Relaxed point defects in TaAsMg4Cu6O12 (C2/m)

Each is one defect in a periodic cell, named by the atoms that it adds and removes. Nearby atoms may have rearranged, and its site needn't be the most stable one. Unless it was free, the lattice is the bulk crystal's, which may come from another functional.

One Cu vacancy (As8Cu47Mg32O96Ta8, charge -1), loosely relaxed in r2SCAN:
191
Lattice="1.5629 -9.1219 -10.3952 -1.5629 -9.1219 10.3952 -9.9666 0 -10.3684" pbc="T T T"
Mg -8.756 -7.554 -18.175
O -7.896 -9.129 -17.088
Cu -6.066 -9.177 -16.969
Ta -9.174 -9.12 -15.572
O -8.281 -10.608 -14.583
O -8.282 -7.634 -14.583
O -8.363 -13.676 -14.376
O -2.594 -9.13 -14.379
O -8.36 -4.561 -14.371
Cu -6.483 -10.542 -14.194
Cu -6.485 -7.709 -14.193
O -4.657 -10.493 -13.913
O -4.66 -7.769 -13.911
As -9.573 -13.684 -12.966
Mg -9.57 -10.685 -12.967
As -3.8 -9.131 -12.978
Mg -9.572 -7.556 -12.967
As -9.572 -4.557 -12.966
O -8.714 -15.038 -12.038
O -8.719 -12.319 -12.029
O -2.943 -10.489 -12.035
O -2.948 -7.769 -12.036
O -8.719 -5.923 -12.028
O -8.72 -3.202 -12.028
O -8.682 -9.12 -11.897
Cu -6.892 -12.267 -11.753
Cu -6.844 -9.128 -11.817
Cu -6.893 -5.98 -11.757
O -5.012 -9.132 -11.57
O -5.095 -12.201 -11.359
O -5.098 -6.059 -11.358
Mg -9.948 -15.175 -10.36
Mg -9.966 -12.202 -10.368
Mg -4.19 -10.614 -10.378
Ta -9.959 -9.12 -10.366
Mg -4.189 -7.65 -10.379
Mg -9.963 -6.036 -10.367
Ta -4.204 -4.568 -10.379
Ta -9.861 -18.182 -10.316
O -9.079 -16.747 -9.39
O -3.302 -12.208 -9.4
O -9.059 -10.605 -9.39
O -9.058 -7.633 -9.39
O -3.298 -6.054 -9.4
O -9.05 -1.501 -9.378
O -9.144 -13.667 -9.169
O -3.367 -9.13 -9.183
O -9.148 -4.555 -9.175
Cu -1.507 -12.271 -9.007
Cu -7.264 -10.552 -8.989
Cu -1.528 -9.141 -8.955
Cu -7.264 -7.709 -8.992
Cu -1.503 -5.978 -9
Cu -7.258 -1.475 -8.987
O -5.485 -13.681 -8.851
Cu -7.318 -13.606 -8.923
O 0.304 -9.131 -8.856
Cu -7.315 -4.55 -8.932
O -5.476 -4.57 -8.847
O -5.438 -10.489 -8.719
O -5.438 -7.768 -8.72
Mg -4.651 -15.3 -7.798
As -10.352 -13.678 -7.764
Mg -4.588 -12.131 -7.781
Mg -10.352 -10.682 -7.767
Mg 1.171 -10.685 -7.803
As -4.582 -9.129 -7.781
Mg -10.35 -7.557 -7.768
Mg -4.588 -6.13 -7.78
As -10.356 -4.558 -7.769
Mg -4.583 -2.991 -7.779
O -9.502 -15.032 -6.818
O -9.504 -12.312 -6.823
O -3.734 -10.492 -6.842
O -3.73 -7.767 -6.842
O -9.5 -5.921 -6.831
O -9.504 -3.2 -6.828
O -3.713 -13.706 -6.722
O -9.464 -9.122 -6.702
O -3.704 -4.568 -6.713
Cu -1.874 -13.704 -6.639
Cu -1.909 -10.542 -6.574
Cu -7.629 -9.128 -6.616
Cu -1.901 -7.708 -6.586
Cu -7.674 -5.974 -6.559
Cu -1.868 -4.558 -6.63
Cu -7.677 -3.132 -6.564
Cu -7.693 -15.051 -6.483
Cu -7.676 -12.263 -6.549
O -5.796 -9.127 -6.377
O -5.877 -12.201 -6.159
O -0.117 -10.606 -6.171
O -0.107 -7.636 -6.181
O -5.879 -6.054 -6.16
O -5.882 -3.087 -6.159
O -5.895 -15.175 -6.144
Mg -4.981 -16.779 -5.184
Ta -4.975 -13.695 -5.188
Mg 0.782 -12.201 -5.199
Mg -4.976 -10.611 -5.182
Ta -10.741 -9.121 -5.165
Mg -4.976 -7.647 -5.181
Mg -10.744 -6.042 -5.17
Mg 0.781 -6.039 -5.197
Ta -4.98 -4.564 -5.181
Mg -4.972 -1.481 -5.192
O -4.08 -15.174 -4.199
O -4.077 -12.205 -4.203
O -9.847 -10.607 -4.187
O -9.842 -7.633 -4.192
O -4.079 -6.054 -4.201
O -4.077 -3.082 -4.203
O -4.154 -9.127 -3.988
Cu -2.285 -15.106 -3.806
Cu -2.284 -12.272 -3.806
Cu -8.049 -10.546 -3.796
Cu -8.048 -7.706 -3.79
Cu -2.285 -5.979 -3.802
Cu -2.284 -3.142 -3.801
Cu -8.089 -13.687 -3.742
Cu -2.322 -9.123 -3.745
O -0.485 -9.12 -3.664
Cu -8.092 -4.558 -3.738
O -6.255 -4.567 -3.65
O -6.251 -13.688 -3.648
O -0.46 -15.041 -3.542
O -0.459 -12.32 -3.536
O -6.22 -10.491 -3.53
O -6.221 -7.767 -3.525
O -0.46 -5.922 -3.536
O -0.46 -3.198 -3.535
Mg -5.368 -15.257 -2.583
Mg -5.369 -12.127 -2.586
As -5.369 -9.13 -2.583
Mg -5.366 -6.136 -2.577
Mg -5.364 -3.002 -2.579
O -4.514 -10.495 -1.651
O -4.524 -7.773 -1.634
O -4.485 -13.694 -1.513
Cu -8.406 -9.16 -1.456
O -10.236 -9.123 -1.526
O -4.487 -4.566 -1.513
Cu -2.68 -16.845 -1.378
Cu -2.647 -13.697 -1.431
Cu -8.458 -12.266 -1.36
Cu -2.69 -10.542 -1.375
Cu -2.698 -7.711 -1.363
Cu -8.448 -5.957 -1.414
Cu -2.65 -4.56 -1.43
Cu -2.674 -1.405 -1.349
O -0.815 -13.684 -1.191
O -6.582 -9.145 -1.19
O -0.818 -4.563 -1.194
O -0.888 -16.764 -0.989
O -6.661 -12.21 -0.968
O -0.895 -10.604 -0.978
O -0.897 -7.637 -0.976
O -6.666 -6.051 -0.972
O -0.885 -1.464 -0.962
Mg -5.757 -10.614 0.02
Mg -5.813 -7.666 0.043
Ta -5.768 -4.579 0.021
Mg -0.016 -3.053 -0.005
O -4.855 -12.217 0.992
O -4.867 -6.052 0.995
O -4.921 -9.154 1.196
Cu -3.063 -12.265 1.394
Cu -3.1 -9.135 1.443
Cu -3.071 -5.988 1.397
O -1.264 -9.119 1.533
O -1.24 -15.032 1.669
O -1.24 -12.312 1.666
O -7.001 -10.514 1.669
O -6.999 -7.808 1.688
O -1.242 -5.925 1.662
O -1.247 -3.203 1.666
As -6.184 -9.096 2.588
O -5.301 -10.481 3.546
O -5.293 -7.763 3.58
Cu -3.479 -10.528 3.817
Cu -3.473 -7.704 3.838
O -1.601 -13.673 4.009
O -7.367 -9.139 4.035
O -1.604 -4.565 4.004
O -1.68 -10.601 4.217
O -1.672 -7.636 4.217
Mg -0.782 -12.197 5.204
Cu -3.89 -9.124 6.655
O -2.054 -9.117 6.72
Mg -1.192 -10.676 7.821
Mg -1.175 -7.559 7.8

Mg in place of one Ta atom (As8Cu48Mg33O96Ta7, charge -3), relaxed in r2SCAN:
192
Lattice="1.5629 -9.1219 -10.3952 -1.5629 -9.1219 10.3952 -9.9666 0 -10.3684" pbc="T T T"
Mg -8.775 -10.64 -18.261
Mg -8.775 -7.604 -18.261
Cu -6.058 -9.123 -17.054
O -7.886 -9.122 -17.04
Mg -9.178 -12.197 -15.573
Mg -9.178 -6.047 -15.573
O -8.289 -10.599 -14.579
O -8.289 -7.646 -14.579
O -8.36 -13.669 -14.382
O -2.611 -9.122 -14.387
O -8.36 -4.575 -14.382
Cu -6.496 -10.536 -14.191
Cu -6.496 -7.709 -14.191
O -4.668 -10.484 -13.918
O -4.668 -7.759 -13.918
As -9.574 -13.689 -12.967
As -3.806 -9.122 -12.974
As -9.574 -4.555 -12.967
O -8.705 -15.012 -12.045
O -8.72 -12.303 -12.034
O -2.958 -10.48 -12.04
O -2.959 -7.764 -12.04
O -8.72 -5.942 -12.034
O -8.705 -3.233 -12.045
O -8.69 -9.122 -11.895
Cu -6.898 -12.263 -11.762
Cu -6.855 -9.123 -11.819
Cu -6.898 -5.98 -11.761
O -5.027 -9.122 -11.569
O -5.1 -12.196 -11.361
O -5.1 -6.048 -11.362
Mg -4.188 -10.6 -10.382
Mg -4.189 -7.645 -10.382
Ta -4.202 -4.561 -10.383
O -9.039 -16.681 -9.354
O -3.311 -12.198 -9.4
O -9.066 -10.605 -9.392
O -9.066 -7.639 -9.391
O -3.311 -6.046 -9.401
O -9.039 -1.564 -9.354
O -9.153 -13.664 -9.173
O -3.379 -9.122 -9.186
O -9.153 -4.58 -9.173
Cu -7.289 -16.815 -9.017
Cu -1.51 -12.26 -9.011
Cu -7.273 -10.542 -8.992
Cu -7.273 -7.703 -8.993
Cu -1.51 -5.985 -9.01
Cu -7.289 -1.429 -9.016
Cu -7.323 -13.714 -8.938
O -5.48 -13.688 -8.853
Cu -1.525 -9.122 -8.945
O -5.48 -4.556 -8.853
Cu -7.323 -4.528 -8.938
O 0.253 -9.122 -8.762
O -5.447 -10.485 -8.724
O -5.447 -7.758 -8.724
Mg -4.601 -15.257 -7.789
Mg -4.597 -12.121 -7.786
As -4.586 -9.122 -7.787
Mg -4.597 -6.123 -7.786
Mg -4.601 -2.987 -7.789
O -9.514 -15.037 -6.824
O -9.504 -12.319 -6.828
O -3.743 -10.486 -6.845
O -3.743 -7.759 -6.844
O -9.504 -5.926 -6.828
O -9.514 -3.208 -6.824
O -3.712 -13.687 -6.72
O -9.473 -9.122 -6.721
O -3.712 -4.557 -6.72
Cu -7.684 -15.123 -6.584
Cu -1.87 -13.688 -6.637
Cu -7.68 -12.276 -6.561
Cu -1.906 -10.535 -6.602
Cu -7.64 -9.123 -6.618
Cu -1.906 -7.708 -6.602
Cu -7.68 -5.967 -6.561
Cu -1.87 -4.557 -6.637
Cu -7.684 -3.12 -6.585
O -5.805 -9.122 -6.379
O -5.885 -15.172 -6.165
O -5.88 -12.202 -6.163
O -0.123 -10.625 -6.162
O -0.123 -7.619 -6.162
O -5.88 -6.041 -6.163
O -5.885 -3.071 -6.164
Mg -4.983 -16.768 -5.186
Ta -4.983 -13.696 -5.186
Mg -4.983 -10.605 -5.185
Ta 0.763 -9.122 -5.243
Mg -4.984 -7.639 -5.186
Ta -4.983 -4.548 -5.186
Mg -4.983 -1.476 -5.186
Ta -10.73 -9.122 -5.129
O -4.081 -15.173 -4.207
O -4.086 -12.203 -4.208
O -9.843 -10.626 -4.21
O -9.843 -7.619 -4.21
O -4.086 -6.042 -4.208
O -4.081 -3.072 -4.206
O -4.162 -9.122 -3.992
Cu -2.282 -15.124 -3.786
Cu -2.286 -12.277 -3.811
Cu -8.061 -10.536 -3.769
Cu -2.326 -9.121 -3.754
Cu -8.061 -7.709 -3.769
Cu -2.286 -5.968 -3.81
Cu -2.282 -3.122 -3.786
Cu -8.096 -13.687 -3.735
O -6.254 -13.687 -3.651
O -0.493 -9.122 -3.651
Cu -8.096 -4.556 -3.735
O -6.254 -4.557 -3.651
O -0.452 -15.036 -3.547
O -0.463 -12.318 -3.544
O -6.223 -10.485 -3.527
O -6.223 -7.758 -3.526
O -0.463 -5.926 -3.544
O -0.452 -3.208 -3.547
Mg -5.365 -15.257 -2.582
Mg -5.369 -12.121 -2.585
Mg 0.393 -10.684 -2.612
As -5.38 -9.122 -2.584
Mg 0.393 -7.56 -2.612
Mg -5.369 -6.123 -2.585
Mg -5.365 -2.987 -2.582
O -4.519 -10.486 -1.647
O -10.22 -9.122 -1.61
O -4.52 -7.759 -1.647
O -4.486 -13.689 -1.518
O -4.486 -4.556 -1.518
Cu -2.678 -16.814 -1.355
Cu -2.643 -13.716 -1.434
Cu -8.456 -12.26 -1.362
Cu -2.694 -10.541 -1.379
Cu -8.442 -9.122 -1.426
Cu -2.694 -7.702 -1.379
Cu -8.457 -5.984 -1.361
Cu -2.643 -4.53 -1.434
Cu -2.678 -1.429 -1.355
O -0.813 -13.665 -1.199
O -6.587 -9.122 -1.185
O -0.813 -4.58 -1.199
O -0.928 -16.681 -1.018
O -6.655 -12.198 -0.971
O -0.9 -10.605 -0.981
O -0.9 -7.639 -0.98
O -6.655 -6.046 -0.971
O -0.927 -1.563 -1.018
Mg 0 -15.259 -0.002
Mg 0 -12.216 -0.002
Mg -5.778 -10.6 0.011
Ta 0 -9.122 -0.002
Mg -5.778 -7.645 0.011
Mg 0 -6.028 -0.002
Ta -5.765 -4.561 0.012
Mg 0 -2.985 -0.002
Mg 0 0 -0.002
O -4.866 -12.196 0.99
O -4.866 -6.049 0.99
O -4.94 -9.122 1.198
Cu -3.068 -12.264 1.39
Cu -3.111 -9.121 1.447
Cu -3.068 -5.981 1.39
O -1.276 -9.122 1.523
O -1.261 -15.012 1.673
O -1.247 -12.303 1.663
O -7.008 -10.48 1.669
O -7.008 -7.764 1.669
O -1.247 -5.941 1.662
O -1.261 -3.232 1.673
As -0.392 -13.689 2.595
Mg -0.392 -10.684 2.608
As -6.16 -9.122 2.603
Mg -0.392 -7.56 2.608
As -0.392 -4.555 2.595
O -5.298 -10.485 3.547
O -5.298 -7.76 3.547
Cu -3.47 -10.535 3.819
Cu -3.47 -7.708 3.819
O -1.606 -13.67 4.01
O -7.355 -9.122 4.016
O -1.606 -4.575 4.01
O -1.677 -10.598 4.207
O -1.677 -7.645 4.208
Mg -0.789 -12.197 5.202
Mg -0.789 -6.047 5.202
Cu -3.908 -9.121 6.682
O -2.08 -9.122 6.668
Mg -1.191 -10.64 7.889
Mg -1.191 -7.604 7.889
